Relaxed structures: Pm-3m LaMg(110) on F-43m GaP(110)

1 cell of LaMg(110) on 1 of GaP(110), with [001] along [1-10]; the film is strained by −3.0% and −3.0% in the plane and +1.9% along its normal. The learned potential PET-MAD placed the film on the substrate, for up to three pairs of terminations. DFT then relaxed up to 6 Å on each side of the interface, with the rest of the substrate held and the rest of the film rigid, and the same atoms of each slab alone.

The interface (10 Ga, 5 La, 5 Mg and 10 P atoms), relaxed in r2SCAN+rVV10:
30
Lattice="3.8427 0 0 0 5.4344 0 0 0 44.8" pbc="T T F"
P 3.837 1.202 6.959
Ga 1.916 2.338 7.559
Ga 3.842 0.001 9.008
P 1.919 4.078 9.094
P 3.842 1.336 10.986
Ga 1.922 2.704 11.023
Ga 0 0 12.922
P 1.921 4.076 12.922
P 0 1.359 14.843
Ga 1.921 2.717 14.843
Ga 0 0 16.765
P 1.921 4.076 16.765
P 0 1.359 18.686
Ga 1.921 2.717 18.686
P 1.921 4.078 20.6
Ga 0 5.431 20.611
P 0 1.356 22.543
Ga 1.921 2.714 22.511
P 1.921 4.045 24.45
Ga 0 0.156 24.576
La 0 2.84 26.384
Mg 1.922 0.124 26.771
Mg 1.922 2.866 29.314
La 0 0.155 29.57
Mg 1.921 0.157 32.307
La 0 2.874 32.307
La 3.841 0.159 35.134
Mg 1.926 2.877 35.162
Mg 1.921 0.151 37.868
La 3.842 2.868 37.913

The strained slab of Pm-3m LaMg(110) alone (5 La and 5 Mg atoms), relaxed in r2SCAN+rVV10:
10
Lattice="3.8427 0 0 0 5.4344 0 0 0 25.6" pbc="T T F"
Mg 1.921 0.103 7.21
La 0 2.821 7.152
Mg 1.92 2.832 9.935
La 3.841 0.114 10.049
Mg 1.921 0.114 12.819
La 3.842 2.831 12.819
La 3.841 0.116 15.646
Mg 1.925 2.834 15.674
Mg 1.92 0.108 18.38
La 3.841 2.825 18.425
